Relaxed structures from a DFT study of these cases:
- MoO2Cl2 adsorbed on a full inhibitor layer of butanoic acid (bound by nPrCOOH → C4H7O* + O* + ½ H2; 3.9 per nm²) on bare Mo(110)
- the reaction [O]* + MoO2Cl2 → Cl* + [O]MoO2Cl* at a full inhibitor layer of butanoic acid (bound by nPrCOOH → C4H7O* + O* + ½ H2; 3.9 per nm²) on bare Mo(110)
- the reaction MoO2Cl2 → MoO2Cl* + Cl* at a full inhibitor layer of butanoic acid (bound by nPrCOOH → C4H7O* + O* + ½ H2; 3.9 per nm²) on bare Mo(110)
- the reaction MoO2Cl2 → MoOCl2* + O* at a full inhibitor layer of butanoic acid (bound by nPrCOOH → C4H7O* + O* + ½ H2; 3.9 per nm²) on bare Mo(110)
- the reaction MoO2Cl2 → MoO2Cl2* (between the inhibitors) at a full inhibitor layer of butanoic acid (bound by nPrCOOH → C4H7O* + O* + ½ H2; 3.9 per nm²) on bare Mo(110)
- MoO2Cl2 adsorbed on a full inhibitor layer of butanoic acid (bound by nPrCOOH → C4H7O* + O* + ½ H2; 3.9 per nm²), less one molecule per cell, on bare Mo(110)
- the reaction MoO2Cl2 → MoO2Cl* + Cl* at a full inhibitor layer of butanoic acid (bound by nPrCOOH → C4H7O* + O* + ½ H2; 3.9 per nm²), less one molecule per cell, on bare Mo(110)

They can include metastable forms and reference structures, such as a clean host or a free molecule. Learned potentials proposed many of the starting structures, and made any amorphous part.

A slab (C24Cl2H42Mo89O14), relaxed in r2SCAN+rVV10 with the first 44 atoms held:
171
Lattice="12.9631 0 0 -6.1003 11.8623 0 0 0 27.5" pbc="T T F"
Mo 6.482 0 6
Mo 9.15 0.539 6
Mo 11.819 1.078 6
Mo 1.525 1.618 6
Mo 4.194 2.157 6
Mo 6.863 2.696 6
Mo 9.532 3.235 6
Mo -0.762 3.774 6
Mo 1.906 4.314 6
Mo 4.575 4.853 6
Mo 7.244 5.392 6
Mo -3.05 5.931 6
Mo -0.381 6.47 6
Mo 2.288 7.01 6
Mo 4.957 7.549 6
Mo 7.625 8.088 6
Mo -2.669 8.627 6
Mo 0 9.166 6
Mo 2.669 9.706 6
Mo 5.338 10.245 6
Mo -4.957 10.784 6
Mo -2.288 11.323 6
Mo 0 0 8.223
Mo 2.669 0.539 8.223
Mo 5.338 1.078 8.223
Mo 8.007 1.618 8.223
Mo 10.676 2.157 8.223
Mo 0.381 2.696 8.223
Mo 3.05 3.235 8.223
Mo 5.719 3.774 8.223
Mo 8.388 4.314 8.223
Mo -1.906 4.853 8.223
Mo 0.763 5.392 8.223
Mo 3.431 5.931 8.223
Mo 6.1 6.47 8.223
Mo 8.769 7.01 8.223
Mo -1.525 7.549 8.223
Mo 1.144 8.088 8.223
Mo 3.813 8.627 8.223
Mo 6.482 9.166 8.223
Mo -3.813 9.706 8.223
Mo -1.144 10.245 8.223
Mo 1.525 10.784 8.223
Mo 4.194 11.323 8.223
Mo 9.13 0.557 10.402
Mo 4.195 2.158 10.426
Mo 9.537 3.27 10.416
Mo -0.375 6.501 10.44
Mo 2.3 7.003 10.404
Mo 2.658 9.659 10.439
Mo 0.384 11.854 10.436
Mo 11.797 1.109 10.466
Mo 1.539 1.63 10.463
Mo 6.849 2.688 10.462
Mo -0.757 3.783 10.452
Mo 1.92 4.331 10.468
Mo 4.58 4.853 10.49
Mo 7.272 5.418 10.484
Mo -3.022 5.938 10.455
Mo 4.97 7.542 10.488
Mo 7.625 8.106 10.484
Mo -2.674 8.608 10.497
Mo -0.033 9.168 10.456
Mo 5.315 10.292 10.457
Mo -4.966 10.783 10.508
Mo -2.277 11.335 10.49
Mo 5.729 3.76 12.541
Mo 1.552 10.823 12.545
Mo 2.607 0.521 12.6
Mo 8.009 1.632 12.576
Mo 10.625 2.111 12.623
Mo 8.373 4.302 12.636
Mo 0.796 5.426 12.56
Mo 3.821 8.579 12.591
Mo 4.138 11.27 12.624
Mo -0.011 0.178 12.73
Mo 5.263 1.139 12.74
Mo 0.371 2.751 12.692
Mo 3.043 3.21 12.671
Mo -1.879 4.83 12.666
Mo 6.18 6.525 12.71
Mo 8.832 7.076 12.724
Mo 1.166 8.106 12.7
Mo 6.404 9.219 12.746
Mo -3.737 9.707 12.67
Mo -1.096 10.267 12.655
Mo -1.447 7.454 12.752
Mo 3.556 5.945 12.863
O 11.289 0.624 13.834
O 6.826 4.882 13.8
O -1.266 3.263 13.859
O 2.703 7.514 13.92
O 4.782 9.779 13.872
O 4.622 2.82 14.056
C 1.42 4.241 14.125
O 9.488 5.379 14.11
C -4.518 11.218 14.141
O -0.068 11.51 14.138
C 7.204 0.421 14.151
C 7.257 7.936 14.218
O 7.19 10.646 14.213
C -2.493 6.336 14.305
O 8.568 8.406 14.295
O -1.347 8.982 14.319
O 1.766 2.977 14.387
C -0.038 8.663 14.356
O 4.181 5.229 14.657
H 0.505 6.015 14.92
H 9.219 2.086 15.017
H 2.911 0.576 15.313
C 1.067 5.138 15.292
H 5.733 7.044 15.422
C 7.882 0.457 15.507
H 2.551 11.531 15.516
C -4.003 11.709 15.469
C 6.708 7.529 15.553
H 1.559 9.266 15.623
H 1.997 5.545 15.7
C 0.583 8.78 15.736
H 0.525 1.268 15.817
C 8.55 1.786 15.842
Mo 4.543 3.83 15.838
C -2.383 6.704 15.765
H 7.785 2.564 15.92
H -2.815 7.708 15.86
H -0.753 4.244 16.018
H -1.328 6.818 16.021
H 7.371 6.778 15.994
H -3.514 10.862 15.976
H 0.841 7.773 16.088
H 5.905 9.463 16.058
H 7.153 0.206 16.279
C 1.007 0.446 16.357
C 0.264 4.411 16.375
H 8.899 5.495 16.383
H -0.562 10.482 16.397
H 0.71 3.427 16.522
C 6.549 8.712 16.519
H -5.869 11.555 16.514
Cl 5.118 1.657 16.625
H 7.529 9.179 16.662
O 3.161 3.891 16.771
H 10.443 4.837 16.845
C 9.886 5.773 16.758
C -0.253 9.509 16.785
H 10.167 0.966 17.026
H -1.174 8.952 16.978
C 9.362 1.699 17.124
Cl 6.194 4.714 17.14
H 9.81 2.662 17.374
H 2.31 1.707 17.555
H -0.102 6.185 17.597
C 1.555 0.931 17.691
C 0.289 5.169 17.694
H 4.988 7.806 17.718
C 5.97 8.267 17.854
H 1.448 10.249 17.913
H 8.724 1.401 17.961
H 9.137 7.342 18.047
H 1.31 5.238 18.074
C -3.219 6.435 18.122
C 0.531 9.678 18.08
H 2.02 0.111 18.244
H 0.755 1.341 18.312
H 6.609 7.531 18.346
H -0.317 4.657 18.445
H -2.249 6.72 18.537
H 0.82 8.709 18.497
H 5.853 9.118 18.528
H 9.258 5.767 18.835
H -0.058 10.206 18.83

A slab (C24Cl2H42Mo89O14), relaxed in r2SCAN+rVV10 with the first 44 atoms held:
171
Lattice="12.9631 0 0 -6.1003 11.8623 0 0 0 27.5" pbc="T T F"
Mo 6.482 0 6
Mo 9.15 0.539 6
Mo 11.819 1.078 6
Mo 1.525 1.618 6
Mo 4.194 2.157 6
Mo 6.863 2.696 6
Mo 9.532 3.235 6
Mo -0.762 3.774 6
Mo 1.906 4.314 6
Mo 4.575 4.853 6
Mo 7.244 5.392 6
Mo -3.05 5.931 6
Mo -0.381 6.47 6
Mo 2.288 7.01 6
Mo 4.957 7.549 6
Mo 7.625 8.088 6
Mo -2.669 8.627 6
Mo 0 9.166 6
Mo 2.669 9.706 6
Mo 5.338 10.245 6
Mo -4.957 10.784 6
Mo -2.288 11.323 6
Mo 0 0 8.223
Mo 2.669 0.539 8.223
Mo 5.338 1.078 8.223
Mo 8.007 1.618 8.223
Mo 10.676 2.157 8.223
Mo 0.381 2.696 8.223
Mo 3.05 3.235 8.223
Mo 5.719 3.774 8.223
Mo 8.388 4.314 8.223
Mo -1.906 4.853 8.223
Mo 0.763 5.392 8.223
Mo 3.431 5.931 8.223
Mo 6.1 6.47 8.223
Mo 8.769 7.01 8.223
Mo -1.525 7.549 8.223
Mo 1.144 8.088 8.223
Mo 3.813 8.627 8.223
Mo 6.482 9.166 8.223
Mo -3.813 9.706 8.223
Mo -1.144 10.245 8.223
Mo 1.525 10.784 8.223
Mo 4.194 11.323 8.223
Mo 9.108 0.55 10.412
Mo 4.172 2.182 10.435
Mo 9.535 3.262 10.42
Mo -0.758 3.769 10.44
Mo -3.018 5.936 10.444
Mo 2.306 6.993 10.392
Mo 2.671 9.651 10.407
Mo 5.316 10.295 10.444
Mo 0.36 11.843 10.433
Mo 11.791 1.108 10.466
Mo 1.55 1.639 10.487
Mo 6.849 2.683 10.453
Mo 1.916 4.314 10.516
Mo 4.584 4.837 10.49
Mo 7.286 5.426 10.463
Mo -0.354 6.476 10.473
Mo 4.979 7.544 10.467
Mo 7.632 8.116 10.466
Mo -2.659 8.612 10.494
Mo -0.025 9.164 10.461
Mo -4.957 10.793 10.514
Mo -2.287 11.334 10.483
Mo 5.799 3.74 12.534
Mo 2.537 0.581 12.632
Mo 5.243 1.083 12.646
Mo 7.994 1.609 12.575
Mo 10.607 2.117 12.634
Mo 8.393 4.305 12.62
Mo 0.798 5.414 12.576
Mo 3.823 8.585 12.56
Mo 1.564 10.773 12.568
Mo 4.104 11.278 12.647
Mo -0.024 0.216 12.739
Mo 0.357 2.808 12.74
Mo -1.87 4.857 12.653
Mo 6.199 6.543 12.661
Mo 8.846 7.089 12.7
Mo 1.182 8.082 12.691
Mo 6.399 9.236 12.716
Mo -3.732 9.712 12.673
Mo -1.138 10.294 12.73
Mo 3.473 5.972 12.751
Mo -1.456 7.497 12.759
Mo 3.134 3.329 12.913
O 6.844 4.933 13.74
O 11.282 0.639 13.843
O 4.785 9.78 13.849
O 4.835 2.629 13.95
O -1.313 3.305 13.861
O 2.75 7.498 13.917
C 6.958 0.18 14.079
O 9.495 5.404 14.082
C 7.232 7.919 14.175
O 7.15 10.626 14.164
C -4.543 11.183 14.15
C -2.499 6.374 14.296
O 8.53 8.395 14.293
O -0.477 11.682 14.281
C 1.353 3.665 14.374
O 3.882 4.92 14.4
C 0.062 8.691 14.375
O -1.26 8.954 14.369
H 8.11 1.99 14.599
H 0.127 5.408 14.833
O 2.388 2.933 14.869
C 7.573 1.096 15.095
C 0.902 4.766 15.302
H 5.682 6.93 15.271
H 3.177 11.672 15.42
H 2.864 0.363 15.496
C 6.641 7.434 15.466
C -4.105 11.561 15.538
H 1.743 5.406 15.586
H 6.788 1.598 15.669
H 1.725 9.033 15.666
C -2.414 6.729 15.76
C 0.684 8.71 15.755
H 0.559 1.261 15.865
Mo 4.112 3.729 15.909
H 7.294 6.668 15.899
H -2.897 7.709 15.863
C 8.633 0.474 16.008
H 10.032 2.123 15.971
H -1.367 6.903 16.019
H 5.761 9.318 16.035
H -3.744 10.643 16.031
H 0.755 7.663 16.089
H -0.68 3.702 16.322
H 6.847 11.53 16.286
C 0.855 0.323 16.35
H 8.928 5.436 16.356
Cl 6.287 4.258 16.514
C 6.4 8.555 16.484
H -0.126 10.574 16.479
C 0.29 4.135 16.576
C 9.472 1.534 16.706
C 9.901 5.75 16.737
H 7.358 9.036 16.708
H 2.012 11.71 16.739
H -2.463 4.838 16.807
C -0.059 9.533 16.805
Cl 4.459 1.622 16.872
H 0.937 3.306 16.871
H -1.091 9.18 16.888
O 3.3 4.511 17.135
H 8.844 2.216 17.283
H 10.197 1.075 17.381
H -0.401 5.993 17.484
H 4.794 7.546 17.533
C 0.198 5.117 17.732
C 1.204 0.563 17.811
C 5.764 8.001 17.752
H 2.028 1.266 17.926
H 1.193 5.457 18.023
H 9.056 7.251 18.045
C -3.24 6.387 18.109
H 1.671 9.774 18.099
H 6.389 7.229 18.207
C 0.633 9.436 18.158
H 0.339 0.959 18.349
H -4.602 11.493 18.3
H -2.291 6.735 18.524
H 0.649 8.403 18.518
H 5.608 8.791 18.489
H -0.264 4.642 18.6
H 9.286 5.681 18.817
H 0.124 10.046 18.906

A slab (C24H42Mo88O12), relaxed in r2SCAN+rVV10 with the first 44 atoms held:
166
Lattice="12.9631 0 0 -6.1003 11.8623 0 0 0 27.5" pbc="T T F"
Mo 6.482 0 6
Mo 9.15 0.539 6
Mo 11.819 1.078 6
Mo 1.525 1.618 6
Mo 4.194 2.157 6
Mo 6.863 2.696 6
Mo 9.532 3.235 6
Mo -0.762 3.774 6
Mo 1.906 4.314 6
Mo 4.575 4.853 6
Mo 7.244 5.392 6
Mo -3.05 5.931 6
Mo -0.381 6.47 6
Mo 2.288 7.01 6
Mo 4.957 7.549 6
Mo 7.625 8.088 6
Mo -2.669 8.627 6
Mo 0 9.166 6
Mo 2.669 9.706 6
Mo 5.338 10.245 6
Mo -4.957 10.784 6
Mo -2.288 11.323 6
Mo 0 0 8.223
Mo 2.669 0.539 8.223
Mo 5.338 1.078 8.223
Mo 8.007 1.618 8.223
Mo 10.676 2.157 8.223
Mo 0.381 2.696 8.223
Mo 3.05 3.235 8.223
Mo 5.719 3.774 8.223
Mo 8.388 4.314 8.223
Mo -1.906 4.853 8.223
Mo 0.763 5.392 8.223
Mo 3.431 5.931 8.223
Mo 6.1 6.47 8.223
Mo 8.769 7.01 8.223
Mo -1.525 7.549 8.223
Mo 1.144 8.088 8.223
Mo 3.813 8.627 8.223
Mo 6.482 9.166 8.223
Mo -3.813 9.706 8.223
Mo -1.144 10.245 8.223
Mo 1.525 10.784 8.223
Mo 4.194 11.323 8.223
Mo 9.113 0.555 10.424
Mo 4.189 2.168 10.409
Mo 9.526 3.262 10.432
Mo -3.026 5.931 10.447
Mo -0.386 6.491 10.431
Mo 2.322 6.968 10.408
Mo 2.679 9.652 10.417
Mo 0.372 11.84 10.441
Mo 11.792 1.114 10.473
Mo 1.539 1.629 10.464
Mo 6.848 2.691 10.471
Mo -0.755 3.769 10.45
Mo 1.896 4.299 10.451
Mo 4.589 4.834 10.476
Mo 7.272 5.421 10.492
Mo 4.998 7.561 10.476
Mo 7.641 8.115 10.487
Mo -2.659 8.615 10.48
Mo -0.01 9.164 10.463
Mo 5.322 10.3 10.456
Mo -4.968 10.788 10.502
Mo -2.286 11.316 10.479
Mo 2.586 0.524 12.565
Mo 5.247 1.122 12.649
Mo 7.995 1.628 12.594
Mo 10.637 2.13 12.647
Mo 5.719 3.774 12.598
Mo 0.788 5.408 12.595
Mo 3.394 5.946 12.633
Mo 3.84 8.607 12.572
Mo 1.563 10.784 12.592
Mo -0.017 0.209 12.748
Mo 0.415 2.746 12.721
Mo 3.08 3.271 12.716
Mo 8.387 4.303 12.661
Mo -1.841 4.843 12.658
Mo 6.195 6.508 12.695
Mo 8.834 7.073 12.717
Mo -1.502 7.532 12.722
Mo 1.157 8.06 12.673
Mo -3.716 9.668 12.684
Mo -1.117 10.294 12.744
Mo 4.113 11.281 12.653
Mo 6.422 9.229 12.774
O 11.288 0.647 13.85
O 6.822 4.894 13.821
O 4.662 2.668 13.91
O -1.202 3.296 13.868
O 2.818 7.493 13.855
O 4.794 9.788 13.878
C 6.934 0.205 14.096
O 9.483 5.448 14.11
C -4.489 11.134 14.08
C 7.247 7.892 14.222
O 1.687 3.294 14.301
C 1.956 4.674 14.256
C -2.382 6.304 14.269
O 8.559 8.348 14.335
O 7.184 10.69 14.263
O -0.509 11.729 14.303
C 0.148 8.751 14.369
O -1.19 8.935 14.379
H 8.105 1.998 14.627
H 3.023 0.682 14.902
C 7.549 1.118 15.121
H 5.718 6.894 15.347
C -3.828 11.798 15.265
H 3.136 11.687 15.45
C 6.688 7.383 15.525
C 2.503 5.094 15.602
H 2.868 6.122 15.569
H 1.802 9.247 15.63
H 0.692 1.332 15.696
H 6.755 1.63 15.678
C -2.112 6.517 15.732
C 0.795 8.833 15.736
H -1.103 6.914 15.848
H -3.2 11.055 15.779
H 3.352 4.441 15.852
H 7.357 6.608 15.927
C 8.597 0.488 16.042
H 10.018 2.119 16.011
H -2.796 7.306 16.077
H 0.959 7.794 16.06
H 5.849 9.277 16.109
C 1.324 0.622 16.241
H -1.612 4.483 16.234
H 0.594 5.619 16.438
H 9.664 4.883 16.486
C 6.488 8.507 16.548
H -0.105 10.626 16.522
C -2.282 5.268 16.598
C 9.452 1.534 16.742
H 1.04 3.946 16.691
C 1.435 4.965 16.693
H 7.458 8.976 16.743
H -5.449 11.731 16.66
C 0.004 9.577 16.809
H 1.976 11.721 16.77
H 2.741 2.111 16.915
H -1.01 9.172 16.86
C 2.094 1.339 17.34
H 8.84 2.223 17.329
H 10.172 1.064 17.414
H 4.9 7.528 17.648
C 5.879 7.975 17.838
H 2.727 0.642 17.896
H 1.42 1.819 18.052
C 1.992 5.32 18.064
C -2.003 5.581 18.061
H 2.355 6.351 18.087
H 1.712 9.813 18.135
H -0.993 5.976 18.195
C 0.68 9.452 18.168
H 2.832 4.669 18.321
H 6.511 7.207 18.29
H -2.701 6.332 18.441
H 0.712 8.408 18.492
H 5.744 8.773 18.571
H -2.098 4.689 18.683
H 1.237 5.212 18.845
H 0.15 10.023 18.933

A slab (C24Cl2H42Mo89O14, net moment 0.9 μB), relaxed in r2SCAN+rVV10 with the first 44 atoms held:
171
Lattice="12.9631 0 0 -6.1003 11.8623 0 0 0 27.5" pbc="T T F"
Mo 6.482 0 6
Mo 9.15 0.539 6
Mo 11.819 1.078 6
Mo 1.525 1.618 6
Mo 4.194 2.157 6
Mo 6.863 2.696 6
Mo 9.532 3.235 6
Mo -0.762 3.774 6
Mo 1.906 4.314 6
Mo 4.575 4.853 6
Mo 7.244 5.392 6
Mo -3.05 5.931 6
Mo -0.381 6.47 6
Mo 2.288 7.01 6
Mo 4.957 7.549 6
Mo 7.625 8.088 6
Mo -2.669 8.627 6
Mo 0 9.166 6
Mo 2.669 9.706 6
Mo 5.338 10.245 6
Mo -4.957 10.784 6
Mo -2.288 11.323 6
Mo 0 0 8.223
Mo 2.669 0.539 8.223
Mo 5.338 1.078 8.223
Mo 8.007 1.618 8.223
Mo 10.676 2.157 8.223
Mo 0.381 2.696 8.223
Mo 3.05 3.235 8.223
Mo 5.719 3.774 8.223
Mo 8.388 4.314 8.223
Mo -1.906 4.853 8.223
Mo 0.763 5.392 8.223
Mo 3.431 5.931 8.223
Mo 6.1 6.47 8.223
Mo 8.769 7.01 8.223
Mo -1.525 7.549 8.223
Mo 1.144 8.088 8.223
Mo 3.813 8.627 8.223
Mo 6.482 9.166 8.223
Mo -3.813 9.706 8.223
Mo -1.144 10.245 8.223
Mo 1.525 10.784 8.223
Mo 4.194 11.323 8.223
Mo 9.107 0.55 10.411
Mo 4.17 2.182 10.435
Mo 9.536 3.264 10.421
Mo -0.754 3.771 10.442
Mo -3.018 5.935 10.443
Mo 2.307 6.994 10.393
Mo 2.672 9.651 10.407
Mo 5.315 10.295 10.444
Mo 0.361 11.843 10.43
Mo 11.791 1.109 10.466
Mo 1.55 1.638 10.485
Mo 6.849 2.685 10.455
Mo 1.917 4.316 10.514
Mo 4.586 4.837 10.493
Mo 7.285 5.427 10.463
Mo -0.354 6.478 10.473
Mo 4.98 7.545 10.466
Mo 7.633 8.116 10.465
Mo -2.66 8.615 10.492
Mo -0.025 9.163 10.461
Mo -4.958 10.793 10.514
Mo -2.288 11.332 10.482
Mo 5.799 3.739 12.542
Mo 2.533 0.579 12.631
Mo 5.252 1.077 12.64
Mo 7.994 1.61 12.575
Mo 10.604 2.117 12.634
Mo 8.392 4.305 12.622
Mo 0.807 5.413 12.587
Mo 3.823 8.586 12.561
Mo 1.56 10.771 12.565
Mo 4.105 11.278 12.648
Mo -0.027 0.216 12.74
Mo 0.353 2.808 12.736
Mo -1.865 4.858 12.653
Mo 3.473 5.978 12.75
Mo 6.202 6.545 12.66
Mo 8.847 7.09 12.697
Mo 1.182 8.081 12.692
Mo 6.398 9.239 12.718
Mo -3.731 9.709 12.673
Mo -1.137 10.292 12.734
Mo -1.462 7.5 12.753
Mo 3.127 3.338 12.915
O 6.843 4.937 13.742
O 11.278 0.64 13.843
O 4.828 2.614 13.938
O -1.316 3.303 13.859
O 2.753 7.498 13.922
O 4.783 9.782 13.853
C 6.957 0.174 14.081
O 9.496 5.397 14.084
C -4.542 11.177 14.149
C 7.227 7.92 14.176
O 7.147 10.629 14.168
C -2.502 6.37 14.293
O 8.527 8.391 14.292
O -0.479 11.682 14.285
C 1.349 3.669 14.366
O 3.886 4.895 14.364
C 0.073 8.694 14.377
O -1.251 8.949 14.371
H 8.114 1.986 14.592
H 0.147 5.432 14.821
O 2.372 2.918 14.861
C 7.575 1.094 15.092
C 0.908 4.774 15.295
H 5.678 6.931 15.274
H 3.181 11.672 15.421
H 2.866 0.374 15.486
C 6.638 7.435 15.468
C -4.1 11.567 15.534
H 1.755 5.401 15.587
H 6.792 1.6 15.665
H 1.734 9.047 15.668
H 0.543 1.252 15.845
C -2.412 6.729 15.756
C 0.694 8.719 15.758
Mo 4.11 3.7 15.927
H 7.291 6.669 15.898
H -2.884 7.714 15.857
C 8.635 0.475 16.005
H 10.032 2.127 15.968
H -1.363 6.894 16.012
H 5.759 9.32 16.039
H -3.733 10.655 16.033
H 0.769 7.673 16.092
C 0.858 0.328 16.345
H -0.704 3.737 16.295
H 6.859 11.522 16.3
H 8.918 5.45 16.355
Cl 6.286 4.249 16.533
C 6.399 8.556 16.487
H -0.126 10.58 16.48
C 0.272 4.149 16.559
C 9.472 1.538 16.702
C 9.893 5.76 16.736
H 7.358 9.036 16.709
H 2.014 11.712 16.738
H -2.479 4.844 16.814
C -0.054 9.539 16.806
Cl 4.504 1.598 16.889
H 0.901 3.306 16.854
H -1.084 9.181 16.889
O 3.28 4.464 17.152
H 8.84 2.221 17.276
H 10.195 1.083 17.381
H -0.387 6.015 17.477
H 4.797 7.544 17.538
C 0.191 5.124 17.723
C 1.216 0.603 17.797
C 5.767 8.001 17.755
H 2.029 1.323 17.891
H 1.19 5.439 18.026
H 9.059 7.277 18.034
C -3.246 6.406 18.105
H 1.675 9.786 18.1
H 6.393 7.231 18.21
C 0.638 9.446 18.16
H 0.349 0.992 18.335
H -4.567 11.547 18.301
H -2.295 6.744 18.522
H 0.655 8.415 18.522
H 5.61 8.791 18.492
H -0.291 4.651 18.582
H 9.269 5.707 18.813
H 0.128 10.057 18.905

A slab (C24Cl2H42Mo89O14), relaxed in r2SCAN+rVV10 with the first 44 atoms held:
171
Lattice="12.9631 0 0 -6.1003 11.8623 0 0 0 27.5" pbc="T T F"
Mo 6.482 0 6
Mo 9.15 0.539 6
Mo 11.819 1.078 6
Mo 1.525 1.618 6
Mo 4.194 2.157 6
Mo 6.863 2.696 6
Mo 9.532 3.235 6
Mo -0.762 3.774 6
Mo 1.906 4.314 6
Mo 4.575 4.853 6
Mo 7.244 5.392 6
Mo -3.05 5.931 6
Mo -0.381 6.47 6
Mo 2.288 7.01 6
Mo 4.957 7.549 6
Mo 7.625 8.088 6
Mo -2.669 8.627 6
Mo 0 9.166 6
Mo 2.669 9.706 6
Mo 5.338 10.245 6
Mo -4.957 10.784 6
Mo -2.288 11.323 6
Mo 0 0 8.223
Mo 2.669 0.539 8.223
Mo 5.338 1.078 8.223
Mo 8.007 1.618 8.223
Mo 10.676 2.157 8.223
Mo 0.381 2.696 8.223
Mo 3.05 3.235 8.223
Mo 5.719 3.774 8.223
Mo 8.388 4.314 8.223
Mo -1.906 4.853 8.223
Mo 0.763 5.392 8.223
Mo 3.431 5.931 8.223
Mo 6.1 6.47 8.223
Mo 8.769 7.01 8.223
Mo -1.525 7.549 8.223
Mo 1.144 8.088 8.223
Mo 3.813 8.627 8.223
Mo 6.482 9.166 8.223
Mo -3.813 9.706 8.223
Mo -1.144 10.245 8.223
Mo 1.525 10.784 8.223
Mo 4.194 11.323 8.223
Mo 9.119 0.517 10.445
Mo 1.511 1.641 10.431
Mo 4.16 2.127 10.392
Mo 9.53 3.246 10.441
Mo -3.048 5.94 10.449
Mo 2.343 6.974 10.426
Mo 4.982 7.53 10.443
Mo 7.603 8.084 10.437
Mo 5.338 10.267 10.438
Mo 11.816 1.109 10.467
Mo 6.848 2.661 10.467
Mo -0.768 3.783 10.451
Mo 1.869 4.307 10.456
Mo 4.587 4.814 10.456
Mo 7.269 5.401 10.485
Mo -0.385 6.49 10.473
Mo -2.649 8.641 10.514
Mo 0.018 9.172 10.517
Mo 2.697 9.676 10.472
Mo -4.931 10.783 10.453
Mo -2.255 11.329 10.512
Mo 0.372 11.828 10.461
Mo -3.779 9.697 12.529
Mo 12.91 0.063 12.575
Mo 7.981 1.603 12.586
Mo 10.622 2.129 12.608
Mo 5.707 3.774 12.554
Mo 8.31 4.319 12.645
Mo -1.925 4.861 12.646
Mo 0.808 5.347 12.623
Mo 3.379 5.971 12.639
Mo 3.794 8.639 12.644
Mo 6.447 9.112 12.633
Mo 2.455 0.632 12.677
Mo 5.183 1.103 12.717
Mo 3.087 3.207 12.672
Mo 6.124 6.496 12.723
Mo 8.815 7.106 12.703
Mo 1.096 7.983 12.685
Mo 1.614 10.761 12.697
Mo 4.2 11.355 12.707
Mo 0.368 2.732 12.83
Mo -1.546 7.498 12.775
Mo -0.961 10.187 12.86
O -1.335 3.346 13.839
O 6.761 4.886 13.842
O 4.67 2.728 13.9
O 2.767 7.467 13.86
O 3.155 10.138 13.9
O 5.949 10.659 13.934
O -2.924 10.836 14.012
C 6.688 0.487 14.096
O 9.424 5.378 14.091
O 8.102 8.638 14.123
C 3.92 0.13 14.235
O 0.754 1.069 14.243
C 2.322 4.46 14.198
O 0.958 4.198 14.321
C -2.571 6.345 14.304
C 7.101 7.686 14.264
O 0.427 10.997 14.374
O 10.365 1.011 14.479
C 0.11 8.307 14.488
O -1.122 8.811 14.483
H 8.131 2.002 14.738
Mo 11.997 0.539 15.063
C 7.335 1.319 15.174
H 4.039 4.775 15.411
H 6.599 2.05 15.534
C 2.95 4.822 15.522
H 4.785 6.737 15.455
C 4.073 0.393 15.706
C 6.807 7.41 15.714
H 1.785 8.502 15.736
H 4.936 8.462 15.695
H 4.327 1.448 15.831
H 2.694 5.851 15.805
C -2.328 6.498 15.785
C 0.748 8.163 15.846
H -1.281 6.753 15.935
H 2.57 11.676 15.949
H 7.176 6.406 15.959
C 5.317 7.495 16.035
H -1.15 11.685 16.042
H -2.201 4.379 16.125
H 0.837 7.091 16.076
H -2.902 7.364 16.145
H 2.029 0.639 16.348
C 7.97 0.559 16.333
H 2.635 2.832 16.28
H 7.364 8.136 16.317
H -3.511 10.837 16.375
C 2.886 0.006 16.589
C 2.506 3.861 16.63
H 9.23 5.078 16.614
C -2.654 5.251 16.606
Cl -0.617 2.172 16.661
H -0.077 9.949 16.681
H 7.176 0.004 16.843
H 9.437 2.084 16.805
H 1.435 3.986 16.796
Cl 5.776 10.868 16.779
C 0.073 8.912 16.989
H -0.921 8.504 17.186
C 8.656 1.507 17.305
C 5.041 7.321 17.518
H 7.94 2.212 17.736
H 3.971 7.388 17.727
H 4.343 3.903 17.788
C 3.273 4.085 17.922
H 5.395 6.353 17.88
C -2.128 5.379 18.028
H -1.04 5.495 18.03
C 3.241 0.15 18.062
H 9.128 0.96 18.123
H 5.541 8.102 18.097
H 1.905 9.314 18.076
C 0.926 8.859 18.249
H 3.574 1.165 18.289
H 3.156 5.112 18.277
H -2.051 11.329 18.338
H -2.557 6.245 18.539
H 10.6 4.489 18.614
H 1.091 7.827 18.571
H 2.915 3.42 18.71
H -3.719 11.792 18.696
H 0.45 9.391 19.075
